Relaxed structures from a DFT study of CCHCHCHCCHC adsorbed on Rh(111)

They can include metastable forms and reference structures, such as a clean host or a free molecule. Learned potentials proposed many of the starting structures, and made any amorphous part.

A slab (C7H4Rh64), relaxed in rev-vdW-DF2 with the first 32 atoms held:
75
Lattice="10.7803 0 0 -5.3901 9.336 0 0 0 25" pbc="T T F"
Rh 0 1.556 6
Rh 2.695 1.556 6
Rh 5.39 1.556 6
Rh 8.085 1.556 6
Rh -1.347 3.89 6
Rh 1.347 3.89 6
Rh 4.043 3.89 6
Rh 6.738 3.89 6
Rh -2.695 6.224 6
Rh 0 6.224 6
Rh 2.695 6.224 6
Rh 5.39 6.224 6
Rh -4.043 8.558 6
Rh -1.348 8.558 6
Rh 1.348 8.558 6
Rh 4.043 8.558 6
Rh 1.347 0.778 8.2
Rh 4.043 0.778 8.2
Rh 6.738 0.778 8.2
Rh 9.433 0.778 8.2
Rh 0 3.112 8.2
Rh 2.695 3.112 8.2
Rh 5.39 3.112 8.2
Rh 8.085 3.112 8.2
Rh -1.347 5.446 8.2
Rh 1.347 5.446 8.2
Rh 4.043 5.446 8.2
Rh 6.738 5.446 8.2
Rh -2.695 7.78 8.2
Rh 0 7.78 8.2
Rh 2.695 7.78 8.2
Rh 5.39 7.78 8.2
Rh 1.342 2.334 10.345
Rh -5.382 9.331 10.347
Rh 2.692 0.002 10.366
Rh 5.383 0.007 10.359
Rh 8.078 0.009 10.358
Rh 4.03 2.337 10.368
Rh 6.743 2.342 10.375
Rh -1.341 2.354 10.39
Rh -0.012 4.675 10.381
Rh 2.686 4.668 10.38
Rh 5.399 4.662 10.367
Rh 8.088 4.658 10.356
Rh -4.03 6.997 10.363
Rh -1.347 6.995 10.385
Rh 1.316 6.992 10.399
Rh 4.034 6.999 10.352
Rh 8.071 1.518 12.539
Rh 5.388 1.577 12.545
Rh 4.082 3.913 12.528
Rh -2.719 6.294 12.548
Rh 2.708 6.254 12.524
Rh 5.344 6.252 12.514
Rh -4.064 8.538 12.52
Rh -1.345 8.615 12.539
Rh 1.345 8.585 12.525
Rh 4.029 8.557 12.531
Rh -0.071 1.483 12.571
Rh 2.737 1.53 12.639
Rh 1.408 3.943 12.584
Rh -1.3 3.844 12.741
Rh 6.713 3.89 12.653
Rh 0.004 6.324 12.738
C 1.284 2.198 13.765
C 8.06 4.683 13.822
C 0.028 4.207 14.258
C 1.065 3.296 14.653
C -2.521 5.825 14.653
C 0.006 5.563 14.778
C -1.183 6.328 14.889
H -3.342 6.261 15.23
H 0.881 5.915 15.339
H -1.109 7.289 15.405
H 1.757 3.535 15.471

A slab (C7H4Rh64), relaxed in rev-vdW-DF2 with the first 32 atoms held:
75
Lattice="10.7803 0 0 -5.3901 9.336 0 0 0 25" pbc="T T F"
Rh 0 1.556 6
Rh 2.695 1.556 6
Rh 5.39 1.556 6
Rh 8.085 1.556 6
Rh -1.347 3.89 6
Rh 1.347 3.89 6
Rh 4.043 3.89 6
Rh 6.738 3.89 6
Rh -2.695 6.224 6
Rh 0 6.224 6
Rh 2.695 6.224 6
Rh 5.39 6.224 6
Rh -4.043 8.558 6
Rh -1.348 8.558 6
Rh 1.348 8.558 6
Rh 4.043 8.558 6
Rh 1.347 0.778 8.2
Rh 4.043 0.778 8.2
Rh 6.738 0.778 8.2
Rh 9.433 0.778 8.2
Rh 0 3.112 8.2
Rh 2.695 3.112 8.2
Rh 5.39 3.112 8.2
Rh 8.085 3.112 8.2
Rh -1.347 5.446 8.2
Rh 1.347 5.446 8.2
Rh 4.043 5.446 8.2
Rh 6.738 5.446 8.2
Rh -2.695 7.78 8.2
Rh 0 7.78 8.2
Rh 2.695 7.78 8.2
Rh 5.39 7.78 8.2
Rh -4.037 6.998 10.346
Rh 5.389 0.007 10.39
Rh 8.073 0.003 10.373
Rh 10.768 0 10.357
Rh 1.35 2.336 10.36
Rh 4.06 2.327 10.395
Rh 6.728 2.341 10.373
Rh 9.417 2.337 10.364
Rh -0.006 4.659 10.362
Rh 2.694 4.67 10.37
Rh 5.393 4.675 10.361
Rh 8.072 4.657 10.393
Rh -1.351 6.991 10.365
Rh 1.342 6.999 10.37
Rh 4.033 6.997 10.362
Rh -2.693 9.334 10.352
Rh 0.035 1.532 12.523
Rh 2.661 1.522 12.52
Rh 1.278 3.869 12.527
Rh -0.017 6.2 12.531
Rh -2.73 6.271 12.533
Rh -4.056 8.549 12.523
Rh -1.364 8.534 12.527
Rh 1.346 8.516 12.53
Rh 4.038 8.601 12.525
Rh 8.099 1.507 12.582
Rh 3.971 3.83 12.588
Rh 5.385 6.295 12.594
Rh 5.361 1.488 12.689
Rh -1.356 3.912 12.652
Rh 2.646 6.249 12.681
Rh 6.684 3.945 12.771
C 4.077 5.538 13.822
C 8.112 3.139 13.864
C 5.355 3.521 14.268
C 7.945 1.994 14.694
C 4.291 4.407 14.666
C 5.415 2.163 14.778
C 6.632 1.449 14.927
H 8.785 1.572 15.254
H 4.546 1.777 15.326
H 6.583 0.482 15.436
H 3.596 4.136 15.471

A slab (C7H4Rh64), relaxed in rev-vdW-DF2 with the first 32 atoms held:
75
Lattice="10.7803 0 0 -5.3901 9.336 0 0 0 25" pbc="T T F"
Rh 0 1.556 6
Rh 2.695 1.556 6
Rh 5.39 1.556 6
Rh 8.085 1.556 6
Rh -1.347 3.89 6
Rh 1.347 3.89 6
Rh 4.043 3.89 6
Rh 6.738 3.89 6
Rh -2.695 6.224 6
Rh 0 6.224 6
Rh 2.695 6.224 6
Rh 5.39 6.224 6
Rh -4.043 8.558 6
Rh -1.348 8.558 6
Rh 1.348 8.558 6
Rh 4.043 8.558 6
Rh 1.347 0.778 8.2
Rh 4.043 0.778 8.2
Rh 6.738 0.778 8.2
Rh 9.433 0.778 8.2
Rh 0 3.112 8.2
Rh 2.695 3.112 8.2
Rh 5.39 3.112 8.2
Rh 8.085 3.112 8.2
Rh -1.347 5.446 8.2
Rh 1.347 5.446 8.2
Rh 4.043 5.446 8.2
Rh 6.738 5.446 8.2
Rh -2.695 7.78 8.2
Rh 0 7.78 8.2
Rh 2.695 7.78 8.2
Rh 5.39 7.78 8.2
Rh 6.739 2.345 10.349
Rh 2.694 4.661 10.344
Rh 2.685 0.004 10.359
Rh 5.388 0.021 10.388
Rh 8.085 0.005 10.37
Rh 10.773 0.004 10.36
Rh 1.353 2.344 10.374
Rh 4.043 2.34 10.374
Rh 9.427 2.341 10.367
Rh -2.694 4.671 10.362
Rh 0.005 4.667 10.371
Rh 5.376 4.664 10.361
Rh -1.357 7.003 10.359
Rh 1.357 7.005 10.367
Rh 4.05 6.992 10.388
Rh 6.702 6.983 10.405
Rh 2.665 1.506 12.533
Rh 0.007 1.578 12.544
Rh -1.325 3.911 12.531
Rh -2.693 6.235 12.536
Rh -0.049 6.255 12.519
Rh 2.676 6.299 12.546
Rh 1.328 8.549 12.524
Rh -4.052 8.57 12.53
Rh -1.367 8.556 12.529
Rh 4.054 8.602 12.538
Rh 5.343 1.519 12.63
Rh 8.151 1.525 12.629
Rh 6.743 3.942 12.595
Rh 1.313 3.898 12.663
Rh 4.048 3.852 12.654
Rh 5.399 6.29 12.818
C 6.842 2.275 13.797
C 2.676 4.704 13.808
C 5.36 3.939 14.188
C 5.759 2.593 14.643
C 3 5.81 14.645
C 5.487 5.254 14.775
C 4.398 6.175 14.867
H 2.242 6.29 15.273
H 6.39 5.474 15.358
H 4.57 7.088 15.444
H 5.433 2.091 15.561

A slab (C7H4Rh64), relaxed in rev-vdW-DF2 with the first 32 atoms held:
75
Lattice="10.7803 0 0 -5.3901 9.336 0 0 0 25" pbc="T T F"
Rh 0 1.556 6
Rh 2.695 1.556 6
Rh 5.39 1.556 6
Rh 8.085 1.556 6
Rh -1.347 3.89 6
Rh 1.347 3.89 6
Rh 4.043 3.89 6
Rh 6.738 3.89 6
Rh -2.695 6.224 6
Rh 0 6.224 6
Rh 2.695 6.224 6
Rh 5.39 6.224 6
Rh -4.043 8.558 6
Rh -1.348 8.558 6
Rh 1.348 8.558 6
Rh 4.043 8.558 6
Rh 1.347 0.778 8.2
Rh 4.043 0.778 8.2
Rh 6.738 0.778 8.2
Rh 9.433 0.778 8.2
Rh 0 3.112 8.2
Rh 2.695 3.112 8.2
Rh 5.39 3.112 8.2
Rh 8.085 3.112 8.2
Rh -1.347 5.446 8.2
Rh 1.347 5.446 8.2
Rh 4.043 5.446 8.2
Rh 6.738 5.446 8.2
Rh -2.695 7.78 8.2
Rh 0 7.78 8.2
Rh 2.695 7.78 8.2
Rh 5.39 7.78 8.2
Rh -2.697 4.685 10.342
Rh -0.003 0.006 10.356
Rh 2.683 0.009 10.361
Rh 5.376 0.012 10.393
Rh 8.077 0.001 10.37
Rh 1.348 2.326 10.365
Rh 4.041 2.317 10.394
Rh 6.72 2.337 10.358
Rh 9.431 2.334 10.358
Rh 0.004 4.673 10.362
Rh 2.699 4.662 10.375
Rh 5.385 4.67 10.351
Rh -4.037 7.001 10.378
Rh -1.353 7.017 10.372
Rh 1.349 7.011 10.359
Rh 4.049 6.993 10.371
Rh 8.094 1.547 12.537
Rh -0.046 1.576 12.521
Rh -1.332 3.896 12.533
Rh 1.315 3.892 12.54
Rh 6.844 3.852 12.546
Rh -2.658 6.21 12.513
Rh 0.011 6.215 12.528
Rh 2.651 6.254 12.525
Rh 4.046 8.547 12.545
Rh 1.363 8.579 12.546
Rh 3.951 3.896 12.582
Rh -4.106 8.536 12.606
Rh -1.281 8.517 12.607
Rh 2.66 1.585 12.656
Rh 5.42 1.59 12.701
Rh 5.38 6.249 12.657
C 5.491 4.604 13.719
C -2.734 9.311 13.763
C 4.839 2.33 14.472
C 4.778 3.766 14.635
C -1.986 8.798 14.856
H -2.291 7.809 15.216
H 4.251 4.197 15.498
C 4.687 1.503 15.618
C 4.216 0.214 15.752
H 5.061 1.962 16.543
H -0.981 9.064 16.713
